Relaxed structures from a DFT study of S substituting for W at the coincidence interface of tetragonal WSi2(110) with Ta-terminated WC-type TaN(0001)

They can include metastable forms and reference structures, such as a clean host or a free molecule. Learned potentials proposed many of the starting structures, and made any amorphous part.

A periodic cell (SSi54W26), relaxed in r2SCAN:
81
Lattice="9.6348 0 0 0 9.6348 0 4.8174 4.8174 11.7056" pbc="T T T"
W 9.456 3.173 0.139
W 9.457 6.284 0.14
W 3.083 9.546 0.139
W 6.195 9.547 0.139
W 3.047 3.137 0.15
W 6.231 3.137 0.15
W 3.048 6.32 0.15
W 6.231 6.321 0.15
S 9.458 9.545 0.99
Si 4.639 1.529 1.449
Si 1.474 1.563 1.417
Si 7.803 1.564 1.415
Si 1.439 4.728 1.449
Si 4.639 4.729 1.439
Si 7.84 4.729 1.449
Si 1.475 7.893 1.415
Si 4.64 7.929 1.449
Si 7.804 7.893 1.417
Si 9.457 3.112 2.748
Si 9.458 6.344 2.748
Si 3.024 9.545 2.748
Si 6.256 9.546 2.748
Si 3.04 3.129 2.769
Si 6.239 3.129 2.769
Si 3.04 6.328 2.769
Si 6.239 6.327 2.769
Si 9.457 9.545 3.063
W 4.639 4.729 4.066
W 7.848 4.729 4.06
W 11.066 4.728 4.06
W 4.64 7.937 4.059
W 7.841 7.93 4.075
W 11.074 7.929 4.075
W 4.639 11.155 4.059
W 7.84 11.162 4.075
W 11.073 11.162 4.075
Si 9.457 3.127 5.347
Si 9.457 6.33 5.347
Si 3.038 9.546 5.347
Si 6.241 9.546 5.347
Si 3.039 3.129 5.355
Si 6.239 3.129 5.355
Si 3.039 6.329 5.355
Si 6.239 6.329 5.355
Si 9.456 9.546 5.446
Si 4.64 4.729 6.693
Si 7.854 4.728 6.672
Si 11.061 4.728 6.672
Si 4.64 7.942 6.672
Si 7.843 7.931 6.679
Si 11.071 7.931 6.68
Si 4.64 11.149 6.672
Si 7.843 11.16 6.68
Si 11.072 11.16 6.679
W 9.457 6.338 7.949
W 6.249 9.546 7.948
W 12.664 9.546 7.949
W 9.457 12.753 7.949
W 6.243 6.332 7.965
W 12.671 6.332 7.966
W 9.457 9.546 7.971
W 6.243 12.76 7.966
W 12.671 12.76 7.965
Si 7.86 4.729 9.248
Si 11.053 4.729 9.249
Si 4.639 7.95 9.249
Si 4.639 11.142 9.249
Si 4.639 4.729 9.298
Si 7.837 7.926 9.255
Si 11.076 7.927 9.255
Si 7.836 11.166 9.255
Si 11.077 11.167 9.255
Si 6.214 6.303 10.595
Si 12.7 6.303 10.595
Si 9.457 6.354 10.553
Si 6.265 9.546 10.553
Si 9.457 9.546 10.569
Si 12.649 9.546 10.553
Si 9.457 12.737 10.553
Si 6.213 12.79 10.595
Si 12.702 12.79 10.595

A periodic cell (N27SSi48Ta36W23), relaxed in r2SCAN with the first 30 atoms held:
135
Lattice="9.0291 0 0 4.4596 7.8509 0 -0.1231 0.2119 24.719" pbc="T T T"
Si 3.441 1.453 0.026
Si 12.507 6.702 0.018
N 5.983 5.327 20.612
N 1.55 2.692 20.703
N 4.555 2.67 20.68
N 7.56 2.696 20.681
N 3.017 5.288 20.718
N 9.033 5.284 20.68
N 4.517 7.924 20.723
N 7.547 7.917 20.694
N 10.522 7.92 20.73
Ta 7.423 4.5 22.035
Ta 6.108 1.781 22.132
Ta 4.52 4.399 22.071
Ta 9.045 6.99 22.148
Ta 6.052 7.072 22.096
Ta 3.102 1.817 22.225
Ta 9.1 1.89 22.154
Ta 10.508 4.349 22.18
Ta 12.052 7.009 22.234
Si 5.632 5.585 24.294
Si 10.167 2.918 24.442
Si 5.564 3.06 24.399
Si 10.132 5.704 24.447
Si 7.736 6.951 24.427
W 5.571 0.404 24.542
Si 7.836 1.638 24.463
W 3.317 4.338 24.533
W 1.064 0.369 24.561
W 7.966 4.25 24.55
Si 6.859 3.424 2.026
Si 2.323 0.787 2.126
Si 6.851 0.808 2.065
W 4.604 2.126 2.085
W 9.113 2.1 2.089
Si 2.329 3.427 2.061
Si 4.585 4.727 2.05
Si 9.095 4.723 2.056
W 6.832 6.029 2.069
W 11.329 6.036 2.094
Si 4.579 7.349 2.128
Si 9.067 7.344 2.061
W 5.731 0.128 4.344
Si 7.996 1.45 4.347
Si 10.216 2.741 4.338
W 3.449 4.054 4.349
W 7.963 4.057 4.347
Si 5.71 5.361 4.336
Si 7.935 6.66 4.334
W 1.223 0.121 4.368
Si 3.48 1.445 4.36
Si 5.714 2.744 4.355
Si 10.216 5.364 4.363
Si 12.45 6.662 4.357
Si 6.846 0.752 6.579
W 4.591 2.065 6.62
W 9.098 2.078 6.621
Si 2.32 3.375 6.625
Si 6.846 3.382 6.62
Si 4.556 4.676 6.617
Si 9.079 4.67 6.629
W 6.816 5.99 6.618
W 11.336 6 6.625
Si 4.565 7.312 6.639
Si 9.08 7.313 6.612
Si 2.316 0.771 6.662
Si 7.938 1.45 8.788
Si 7.903 6.62 8.819
W 1.209 0.12 8.914
W 5.748 0.086 8.874
Si 3.461 1.404 8.907
Si 5.723 2.69 8.918
W 3.443 4 8.854
W 7.953 4.021 8.903
Si 5.691 5.336 8.851
Si 10.213 5.301 8.875
Si 12.447 6.616 8.925
Si 10.234 2.75 9.119
S 8.847 1.181 10.901
Si 4.578 4.562 10.921
Si 9.036 7.121 10.886
W 6.761 5.931 11.109
W 4.63 1.977 11.159
W 11.334 5.84 11.16
Si 2.345 3.244 11.299
Si 6.758 3.404 11.335
Si 9.009 4.613 11.27
Si 2.548 0.527 11.383
Si 6.655 0.459 11.454
Si 4.509 6.922 11.557
Ta 9.072 7.133 13.431
Ta 9.088 1.83 13.491
Ta 4.526 4.462 13.46
Ta 10.487 4.453 13.535
Ta 3.01 1.859 13.558
Ta 6.111 1.873 13.569
Ta 7.629 4.464 13.562
Ta 6.067 7.14 13.603
Ta 12.018 7.096 13.648
N 1.524 2.717 14.995
N 4.561 2.731 14.973
N 7.59 2.717 14.999
N 3.027 5.335 14.985
N 6.044 5.351 14.969
N 9.071 5.353 15
N 4.516 7.971 15.019
N 7.545 7.976 15.011
N 10.53 7.975 15.017
Ta 9.076 1.847 16.411
Ta 3.058 1.851 16.414
Ta 6.067 1.852 16.414
Ta 4.542 4.463 16.381
Ta 7.553 4.467 16.395
Ta 10.564 4.462 16.409
Ta 6.03 7.081 16.417
Ta 9.041 7.087 16.398
Ta 12.049 7.079 16.44
N 4.55 2.708 17.837
N 7.566 2.706 17.837
N 3.027 5.326 17.847
N 6.033 5.325 17.821
N 9.052 5.332 17.834
N 7.535 7.947 17.844
N 1.546 2.707 17.852
N 4.511 7.947 17.856
N 10.532 7.94 17.852
Ta 4.529 4.445 19.246
Ta 7.539 4.445 19.243
Ta 3.057 1.823 19.29
Ta 6.066 1.825 19.274
Ta 9.07 1.824 19.288
Ta 10.554 4.444 19.286
Ta 6.019 7.066 19.261
Ta 9.036 7.054 19.277
Ta 12.042 7.06 19.306

A periodic cell (N27SSi48Ta36W23), relaxed in r2SCAN with the first 30 atoms held:
135
Lattice="9.0291 0 0 4.4596 7.8509 0 -0.1231 0.2119 24.719" pbc="T T T"
Si 3.441 1.453 0.026
Si 12.507 6.702 0.018
N 5.983 5.327 20.612
N 1.55 2.692 20.703
N 4.555 2.67 20.68
N 7.56 2.696 20.681
N 3.017 5.288 20.718
N 9.033 5.284 20.68
N 4.517 7.924 20.723
N 7.547 7.917 20.694
N 10.522 7.92 20.73
Ta 7.423 4.5 22.035
Ta 6.108 1.781 22.132
Ta 4.52 4.399 22.071
Ta 9.045 6.99 22.148
Ta 6.052 7.072 22.096
Ta 3.102 1.817 22.225
Ta 9.1 1.89 22.154
Ta 10.508 4.349 22.18
Ta 12.052 7.009 22.234
Si 5.632 5.585 24.294
Si 10.167 2.918 24.442
Si 5.564 3.06 24.399
Si 10.132 5.704 24.447
Si 7.736 6.951 24.427
W 5.571 0.404 24.542
Si 7.836 1.638 24.463
W 3.317 4.338 24.533
W 1.064 0.369 24.561
W 7.966 4.25 24.55
Si 6.877 3.447 2.025
Si 4.607 4.753 2.044
Si 2.343 0.811 2.124
Si 6.871 0.83 2.061
W 4.624 2.149 2.074
W 9.133 2.124 2.08
Si 2.348 3.45 2.06
Si 9.115 4.746 2.05
W 6.854 6.053 2.061
W 11.348 6.058 2.089
Si 4.598 7.372 2.125
Si 9.088 7.368 2.065
W 5.771 0.172 4.339
Si 8.025 1.491 4.335
Si 5.753 2.788 4.35
Si 10.254 2.784 4.329
W 3.488 4.103 4.329
W 8.001 4.099 4.338
Si 5.751 5.407 4.328
Si 7.976 6.707 4.323
W 1.26 0.169 4.356
Si 3.521 1.491 4.358
Si 10.254 5.41 4.358
Si 12.486 6.711 4.357
Si 2.393 0.828 6.647
Si 6.903 0.835 6.611
W 4.643 2.133 6.605
W 9.156 2.131 6.597
Si 2.38 3.441 6.579
Si 6.894 3.439 6.642
Si 4.622 4.744 6.58
Si 9.131 4.744 6.609
W 6.874 6.068 6.59
W 11.389 6.066 6.625
Si 4.619 7.385 6.629
Si 9.132 7.381 6.612
Si 10.293 2.787 8.847
W 3.489 4.115 8.817
W 8.032 4.109 8.848
Si 5.785 5.412 8.796
W 1.3 0.197 8.909
W 5.812 0.173 8.895
Si 3.571 1.51 8.926
Si 8.056 1.497 8.913
Si 10.253 5.412 8.892
Si 7.989 6.701 8.854
Si 12.534 6.738 8.907
Si 5.745 2.785 9.016
Si 4.609 4.891 10.888
Si 9.068 7.445 10.968
W 9.26 2.266 11.095
Si 6.96 3.373 11.145
Si 2.338 3.531 11.061
W 6.816 5.978 11.099
W 11.403 6.036 11.141
Si 9.078 4.858 11.231
Si 2.356 0.611 11.344
Si 6.93 0.814 11.293
Si 4.559 7.457 11.386
S 4.475 2.683 11.931
Ta 6.037 1.849 13.523
Ta 2.885 1.859 13.516
Ta 7.597 4.397 13.518
Ta 10.446 4.429 13.509
Ta 4.479 4.538 13.524
Ta 9.025 6.983 13.466
Ta 6.001 7.057 13.607
Ta 11.975 7.057 13.612
Ta 9.001 1.694 13.656
N 1.472 2.677 15.011
N 4.496 2.693 14.987
N 7.521 2.677 15.007
N 2.982 5.308 14.988
N 6.004 5.304 14.987
N 9.024 5.288 14.991
N 7.481 7.934 14.989
N 10.482 7.913 14.995
N 4.474 7.873 15.074
Ta 3.017 1.811 16.405
Ta 6.018 1.811 16.404
Ta 9.033 1.802 16.447
Ta 4.504 4.424 16.398
Ta 7.512 4.422 16.395
Ta 10.525 4.42 16.406
Ta 5.996 7.038 16.431
Ta 12.005 7.038 16.444
Ta 8.999 7.051 16.394
N 4.521 2.676 17.837
N 7.53 2.681 17.844
N 6.01 5.294 17.828
N 9.024 5.303 17.831
N 7.509 7.923 17.845
N 1.522 2.681 17.859
N 2.997 5.298 17.851
N 4.482 7.913 17.871
N 10.503 7.915 17.851
Ta 7.524 4.43 19.244
Ta 3.043 1.809 19.29
Ta 6.05 1.81 19.273
Ta 9.055 1.809 19.296
Ta 4.514 4.429 19.25
Ta 10.54 4.43 19.287
Ta 9.021 7.04 19.275
Ta 12.027 7.045 19.309
Ta 6.005 7.051 19.266

A periodic cell (N27SSi48Ta36W23), relaxed in r2SCAN with the first 30 atoms held:
135
Lattice="9.0291 0 0 4.4596 7.8509 0 -0.1231 0.2119 24.719" pbc="T T T"
Si 3.441 1.453 0.026
Si 12.507 6.702 0.018
N 5.983 5.327 20.612
N 1.55 2.692 20.703
N 4.555 2.67 20.68
N 7.56 2.696 20.681
N 3.017 5.288 20.718
N 9.033 5.284 20.68
N 4.517 7.924 20.723
N 7.547 7.917 20.694
N 10.522 7.92 20.73
Ta 7.423 4.5 22.035
Ta 6.108 1.781 22.132
Ta 4.52 4.399 22.071
Ta 9.045 6.99 22.148
Ta 6.052 7.072 22.096
Ta 3.102 1.817 22.225
Ta 9.1 1.89 22.154
Ta 10.508 4.349 22.18
Ta 12.052 7.009 22.234
Si 5.632 5.585 24.294
Si 10.167 2.918 24.442
Si 5.564 3.06 24.399
Si 10.132 5.704 24.447
Si 7.736 6.951 24.427
W 5.571 0.404 24.542
Si 7.836 1.638 24.463
W 3.317 4.338 24.533
W 1.064 0.369 24.561
W 7.966 4.25 24.55
Si 6.86 3.451 2.022
Si 4.589 4.756 2.043
Si 9.098 4.751 2.049
Si 2.323 0.815 2.121
Si 6.852 0.834 2.062
W 9.114 2.128 2.081
W 4.606 2.153 2.076
Si 2.33 3.454 2.059
W 6.835 6.057 2.065
W 11.33 6.063 2.09
Si 4.579 7.377 2.122
Si 9.07 7.371 2.061
W 5.734 0.181 4.342
Si 3.483 1.495 4.344
Si 7.993 1.499 4.336
Si 5.718 2.795 4.342
Si 10.219 2.792 4.334
W 3.455 4.106 4.335
W 7.971 4.102 4.337
Si 5.717 5.417 4.332
Si 7.942 6.713 4.324
W 1.22 0.181 4.355
Si 10.22 5.418 4.355
Si 12.45 6.715 4.35
Si 2.333 0.825 6.626
Si 6.854 0.831 6.604
W 4.591 2.139 6.601
W 9.107 2.143 6.63
Si 2.33 3.457 6.586
Si 6.853 3.462 6.6
Si 4.573 4.763 6.601
Si 9.077 4.764 6.609
W 6.819 6.076 6.58
W 11.341 6.074 6.615
Si 4.563 7.387 6.618
Si 9.075 7.381 6.636
Si 5.707 2.795 8.84
W 3.462 4.11 8.842
Si 5.748 5.458 8.826
W 1.208 0.207 8.907
W 5.748 0.186 8.887
Si 3.465 1.482 8.87
Si 7.979 1.502 8.926
Si 10.233 2.823 8.908
W 7.96 4.123 8.854
Si 10.221 5.429 8.88
Si 12.479 6.732 8.915
Si 7.872 6.689 8.962
Si 4.423 4.658 10.962
Si 8.994 7.364 10.954
W 4.581 2.118 11.107
W 9.086 2.346 11.131
Si 6.84 3.254 11.089
W 11.393 6.032 11.137
Si 2.317 0.652 11.243
Si 2.354 3.399 11.224
Si 9.069 4.931 11.231
Si 6.801 0.725 11.329
Si 4.515 7.665 11.411
S 6.214 5.453 11.942
Ta 3 1.82 13.534
Ta 4.49 4.425 13.498
Ta 7.632 4.377 13.517
Ta 10.49 4.409 13.522
Ta 9.11 7.074 13.476
Ta 6.04 1.846 13.577
Ta 6.054 7.123 13.569
Ta 12 7.059 13.611
Ta 9.042 1.698 13.657
N 1.525 2.683 15.005
N 4.528 2.673 14.974
N 7.573 2.678 15.02
N 3.012 5.296 14.982
N 6.026 5.285 14.99
N 9.054 5.296 14.976
N 7.538 7.943 14.996
N 10.526 7.921 15.014
N 4.522 7.868 15.067
Ta 3.045 1.811 16.414
Ta 6.058 1.812 16.421
Ta 9.067 1.8 16.447
Ta 4.531 4.424 16.395
Ta 7.54 4.426 16.392
Ta 10.555 4.422 16.406
Ta 6.026 7.033 16.419
Ta 9.03 7.046 16.401
Ta 12.042 7.034 16.443
N 4.542 2.679 17.841
N 7.554 2.681 17.847
N 3.019 5.299 17.849
N 6.029 5.297 17.822
N 9.044 5.303 17.831
N 7.527 7.92 17.845
N 1.544 2.681 17.86
N 4.505 7.91 17.867
N 10.527 7.912 17.855
Ta 4.526 4.429 19.25
Ta 7.536 4.43 19.244
Ta 3.054 1.808 19.292
Ta 6.062 1.81 19.278
Ta 9.067 1.809 19.297
Ta 10.55 4.43 19.287
Ta 9.032 7.04 19.277
Ta 12.038 7.045 19.309
Ta 6.016 7.051 19.263

A periodic cell (N27SSi48Ta36W23), relaxed in r2SCAN with the first 30 atoms held:
135
Lattice="9.0291 0 0 4.4596 7.8509 0 -0.1231 0.2119 24.719" pbc="T T T"
Si 3.441 1.453 0.026
Si 12.507 6.702 0.018
N 5.983 5.327 20.612
N 1.55 2.692 20.703
N 4.555 2.67 20.68
N 7.56 2.696 20.681
N 3.017 5.288 20.718
N 9.033 5.284 20.68
N 4.517 7.924 20.723
N 7.547 7.917 20.694
N 10.522 7.92 20.73
Ta 7.423 4.5 22.035
Ta 6.108 1.781 22.132
Ta 4.52 4.399 22.071
Ta 9.045 6.99 22.148
Ta 6.052 7.072 22.096
Ta 3.102 1.817 22.225
Ta 9.1 1.89 22.154
Ta 10.508 4.349 22.18
Ta 12.052 7.009 22.234
Si 5.632 5.585 24.294
Si 10.167 2.918 24.442
Si 5.564 3.06 24.399
Si 10.132 5.704 24.447
Si 7.736 6.951 24.427
W 5.571 0.404 24.542
Si 7.836 1.638 24.463
W 3.317 4.338 24.533
W 1.064 0.369 24.561
W 7.966 4.25 24.55
Si 6.859 3.454 2.024
Si 4.587 4.758 2.044
Si 9.095 4.753 2.049
Si 2.322 0.817 2.122
Si 6.851 0.836 2.059
W 9.112 2.13 2.081
W 4.605 2.155 2.075
Si 2.328 3.455 2.056
W 6.833 6.058 2.063
W 11.328 6.065 2.089
Si 4.577 7.379 2.122
Si 9.069 7.374 2.062
W 5.73 0.19 4.34
Si 3.482 1.502 4.349
Si 7.989 1.502 4.328
Si 10.215 2.797 4.33
W 3.454 4.108 4.328
W 7.966 4.111 4.341
Si 5.713 5.42 4.323
Si 10.215 5.42 4.349
Si 7.938 6.716 4.323
W 1.221 0.18 4.358
Si 5.717 2.8 4.35
Si 12.447 6.721 4.354
Si 2.321 0.837 6.628
Si 6.859 0.843 6.601
W 9.104 2.148 6.603
W 4.59 2.15 6.625
Si 2.317 3.467 6.573
Si 6.861 3.466 6.62
Si 4.565 4.768 6.572
Si 9.084 4.769 6.635
W 6.82 6.083 6.595
W 11.337 6.079 6.6
Si 4.553 7.396 6.635
Si 9.083 7.389 6.606
Si 10.212 2.828 8.843
W 3.446 4.087 8.807
Si 5.694 5.46 8.81
Si 7.912 6.723 8.846
W 1.187 0.192 8.92
W 5.75 0.206 8.88
Si 3.449 1.474 8.893
Si 7.996 1.521 8.94
Si 5.737 2.8 8.878
W 7.968 4.138 8.876
Si 12.419 6.71 8.886
Si 10.258 5.449 8.966
Si 4.689 4.615 10.859
Si 9.117 7.287 10.933
W 4.609 2.084 11.122
W 9.17 2.372 11.123
Si 2.419 3.237 11.077
W 6.712 6.018 11.11
Si 6.834 3.419 11.232
Si 2.444 0.669 11.295
Si 6.931 0.72 11.255
Si 8.97 4.928 11.319
Si 4.616 7.696 11.466
S 11.906 5.443 11.966
Ta 6.082 1.827 13.543
Ta 4.578 4.424 13.486
Ta 10.464 4.366 13.516
Ta 8.999 7.07 13.476
Ta 3.043 1.837 13.565
Ta 7.597 4.389 13.551
Ta 6.062 7.075 13.595
Ta 12.007 7.111 13.578
Ta 9.101 1.699 13.658
N 1.519 2.679 15.024
N 4.562 2.674 14.967
N 7.571 2.673 15.016
N 3.028 5.285 14.994
N 6.039 5.296 14.979
N 9.056 5.295 14.986
N 7.534 7.93 15.007
N 10.511 7.93 14.997
N 4.5 7.869 15.065
Ta 3.049 1.811 16.42
Ta 6.061 1.808 16.413
Ta 4.535 4.422 16.39
Ta 7.544 4.424 16.401
Ta 10.558 4.423 16.406
Ta 6.022 7.035 16.428
Ta 9.035 7.042 16.401
Ta 12.036 7.029 16.432
Ta 9.066 1.798 16.451
N 4.544 2.677 17.84
N 7.554 2.679 17.848
N 3.019 5.298 17.845
N 6.028 5.296 17.826
N 9.048 5.301 17.835
N 7.529 7.919 17.848
N 1.545 2.68 17.864
N 4.502 7.908 17.867
N 10.528 7.91 17.853
Ta 4.526 4.429 19.249
Ta 7.537 4.429 19.246
Ta 3.055 1.808 19.294
Ta 6.062 1.809 19.276
Ta 9.067 1.808 19.297
Ta 10.551 4.429 19.288
Ta 9.033 7.039 19.278
Ta 12.038 7.044 19.307
Ta 6.016 7.05 19.265

A periodic cell (N27SSi48Ta36W23), relaxed in r2SCAN with the first 30 atoms held:
135
Lattice="9.0291 0 0 4.4596 7.8509 0 -0.1231 0.2119 24.719" pbc="T T T"
Si 3.441 1.453 0.026
Si 12.507 6.702 0.018
N 5.983 5.327 20.612
N 1.55 2.692 20.703
N 4.555 2.67 20.68
N 7.56 2.696 20.681
N 3.017 5.288 20.718
N 9.033 5.284 20.68
N 4.517 7.924 20.723
N 7.547 7.917 20.694
N 10.522 7.92 20.73
Ta 7.423 4.5 22.035
Ta 6.108 1.781 22.132
Ta 4.52 4.399 22.071
Ta 9.045 6.99 22.148
Ta 6.052 7.072 22.096
Ta 3.102 1.817 22.225
Ta 9.1 1.89 22.154
Ta 10.508 4.349 22.18
Ta 12.052 7.009 22.234
Si 5.632 5.585 24.294
Si 10.167 2.918 24.442
Si 5.564 3.06 24.399
Si 10.132 5.704 24.447
Si 7.736 6.951 24.427
W 5.571 0.404 24.542
Si 7.836 1.638 24.463
W 3.317 4.338 24.533
W 1.064 0.369 24.561
W 7.966 4.25 24.55
Si 6.875 3.424 2.029
Si 2.338 0.786 2.128
Si 6.866 0.807 2.064
W 4.62 2.125 2.084
W 9.129 2.1 2.09
Si 2.345 3.427 2.065
Si 4.602 4.728 2.051
Si 9.112 4.721 2.055
W 6.849 6.029 2.068
W 11.344 6.036 2.097
Si 4.595 7.347 2.129
Si 9.086 7.345 2.066
Si 8.02 1.445 4.331
W 3.483 4.054 4.345
W 7.992 4.059 4.349
Si 5.742 5.36 4.339
Si 7.97 6.659 4.332
W 1.256 0.116 4.368
W 5.766 0.131 4.358
Si 3.514 1.445 4.354
Si 5.746 2.743 4.364
Si 10.245 2.737 4.356
Si 10.248 5.363 4.362
Si 12.479 6.662 4.368
Si 2.378 0.761 6.633
Si 6.913 0.767 6.639
W 4.634 2.074 6.63
W 9.156 2.072 6.603
Si 2.37 3.379 6.609
Si 6.906 3.368 6.634
Si 4.597 4.675 6.612
Si 9.124 4.675 6.626
W 6.868 5.997 6.625
W 11.381 5.989 6.633
Si 4.599 7.326 6.643
Si 9.135 7.317 6.623
Si 10.233 2.672 8.831
Si 5.777 5.333 8.809
Si 7.995 6.624 8.842
W 1.266 0.096 8.921
W 5.815 0.096 8.88
Si 3.498 1.411 8.933
Si 5.79 2.682 8.89
W 3.48 3.994 8.912
W 8.024 3.995 8.921
Si 10.27 5.287 8.927
Si 12.509 6.65 8.895
Si 8.094 1.424 9.207
Si 4.784 4.733 10.895
Si 9.135 7.254 10.921
W 4.693 2.006 11.133
W 6.876 5.954 11.105
W 11.406 5.967 11.137
Si 2.551 0.562 11.263
Si 6.936 0.702 11.342
Si 6.926 3.32 11.286
Si 9.08 4.829 11.273
Si 4.62 7.281 11.297
Si 2.881 3.597 11.444
S 10.086 2.51 11.768
Ta 9.068 7.136 13.443
Ta 2.947 1.833 13.534
Ta 10.439 4.448 13.528
Ta 4.515 4.499 13.461
Ta 8.9 1.768 13.607
Ta 6.017 1.878 13.581
Ta 7.556 4.505 13.568
Ta 6.041 7.122 13.564
Ta 11.994 7.101 13.587
N 3.043 0.128 14.982
N 1.49 2.718 15.006
N 4.514 2.726 14.961
N 7.528 2.731 15.019
N 2.994 5.341 14.96
N 9.037 5.346 14.987
N 6.012 5.351 14.979
N 4.487 7.954 15.025
N 10.5 7.961 15.011
Ta 3.024 1.849 16.403
Ta 6.033 1.847 16.419
Ta 9.047 1.844 16.433
Ta 4.512 4.464 16.38
Ta 7.523 4.467 16.404
Ta 10.534 4.457 16.403
Ta 6.003 7.078 16.41
Ta 9.015 7.083 16.395
Ta 12.02 7.072 16.427
N 4.526 2.707 17.834
N 7.542 2.706 17.845
N 3.007 5.325 17.84
N 6.011 5.325 17.82
N 9.033 5.329 17.832
N 7.513 7.945 17.837
N 10.514 7.935 17.849
N 1.529 2.706 17.852
N 4.491 7.938 17.856
Ta 4.517 4.444 19.245
Ta 7.529 4.444 19.246
Ta 3.048 1.822 19.288
Ta 6.055 1.823 19.275
Ta 9.06 1.822 19.292
Ta 10.545 4.444 19.285
Ta 6.008 7.065 19.26
Ta 9.026 7.053 19.275
Ta 12.032 7.058 19.303

A periodic cell (N27SSi48Ta36W23), relaxed in r2SCAN with the first 30 atoms held:
135
Lattice="9.0291 0 0 4.4596 7.8509 0 -0.1231 0.2119 24.719" pbc="T T T"
Si 3.441 1.453 0.026
Si 12.507 6.702 0.018
N 5.983 5.327 20.612
N 1.55 2.692 20.703
N 4.555 2.67 20.68
N 7.56 2.696 20.681
N 3.017 5.288 20.718
N 9.033 5.284 20.68
N 4.517 7.924 20.723
N 7.547 7.917 20.694
N 10.522 7.92 20.73
Ta 7.423 4.5 22.035
Ta 6.108 1.781 22.132
Ta 4.52 4.399 22.071
Ta 9.045 6.99 22.148
Ta 6.052 7.072 22.096
Ta 3.102 1.817 22.225
Ta 9.1 1.89 22.154
Ta 10.508 4.349 22.18
Ta 12.052 7.009 22.234
Si 5.632 5.585 24.294
Si 10.167 2.918 24.442
Si 5.564 3.06 24.399
Si 10.132 5.704 24.447
Si 7.736 6.951 24.427
W 5.571 0.404 24.542
Si 7.836 1.638 24.463
W 3.317 4.338 24.533
W 1.064 0.369 24.561
W 7.966 4.25 24.55
Si 6.864 3.408 2.019
Si 4.59 4.712 2.045
Si 2.326 0.768 2.12
Si 6.853 0.79 2.059
W 4.608 2.109 2.085
W 9.116 2.084 2.087
Si 2.334 3.411 2.055
Si 9.101 4.706 2.051
W 6.837 6.011 2.07
W 11.334 6.019 2.093
Si 4.584 7.331 2.122
Si 9.072 7.327 2.054
W 5.74 0.098 4.348
Si 3.492 1.413 4.345
Si 8 1.415 4.32
Si 10.224 2.708 4.329
W 3.46 4.022 4.344
W 7.973 4.024 4.346
Si 5.718 5.33 4.33
Si 7.944 6.627 4.327
W 1.229 0.091 4.36
Si 5.723 2.714 4.351
Si 10.224 5.333 4.353
Si 12.455 6.628 4.356
Si 2.346 0.713 6.62
Si 6.854 0.708 6.582
W 4.605 2.026 6.623
W 9.122 2.004 6.609
Si 2.341 3.336 6.587
Si 6.865 3.337 6.616
Si 4.56 4.628 6.611
Si 9.088 4.627 6.623
W 11.345 5.944 6.625
W 6.816 5.965 6.612
Si 4.567 7.262 6.623
Si 9.099 7.267 6.614
Si 8.019 1.271 8.833
Si 10.273 2.61 8.814
W 7.987 3.965 8.824
Si 5.73 5.246 8.828
Si 7.943 6.536 8.813
Si 3.479 1.329 8.914
Si 5.731 2.639 8.903
W 3.415 3.91 8.901
Si 10.217 5.239 8.922
Si 12.469 6.563 8.924
W 5.698 7.858 8.924
W 10.24 7.888 8.887
S 8.478 2.364 10.784
Si 4.615 4.634 10.902
Si 8.965 7.221 10.884
W 6.814 5.835 11.083
W 4.591 1.975 11.153
W 11.354 5.88 11.166
Si 2.347 0.563 11.292
Si 4.624 7.117 11.321
Si 6.567 0.495 11.492
Si 2.585 3.409 11.514
Si 6.636 3.363 11.545
Si 9.057 4.892 11.483
Ta 9.086 7.164 13.427
Ta 9.058 1.919 13.503
Ta 4.504 4.524 13.46
Ta 2.982 1.841 13.557
Ta 6.069 1.899 13.634
Ta 7.58 4.532 13.627
Ta 10.505 4.512 13.592
Ta 6.044 7.199 13.57
Ta 12.073 7.215 13.567
N 6.083 0.134 15.017
N 0.057 0.168 15.008
N 3.078 0.15 15.008
N 1.52 2.752 15
N 4.539 2.759 14.985
N 7.573 2.756 15.022
N 3.03 5.377 14.981
N 6.034 5.381 14.985
N 9.07 5.38 15.031
Ta 3.053 1.872 16.415
Ta 6.061 1.873 16.432
Ta 9.072 1.871 16.415
Ta 4.536 4.492 16.384
Ta 7.549 4.492 16.422
Ta 10.562 4.487 16.424
Ta 6.029 7.105 16.408
Ta 9.041 7.107 16.402
Ta 12.05 7.103 16.422
N 4.544 2.725 17.842
N 7.565 2.72 17.849
N 3.027 5.348 17.847
N 6.027 5.345 17.827
N 9.052 5.35 17.846
N 7.532 7.961 17.844
N 1.544 2.721 17.857
N 4.51 7.96 17.852
N 10.534 7.952 17.853
Ta 4.526 4.455 19.248
Ta 3.056 1.831 19.291
Ta 6.064 1.833 19.279
Ta 9.07 1.831 19.291
Ta 7.537 4.454 19.25
Ta 10.554 4.453 19.291
Ta 6.018 7.075 19.261
Ta 9.036 7.063 19.279
Ta 12.041 7.069 19.303
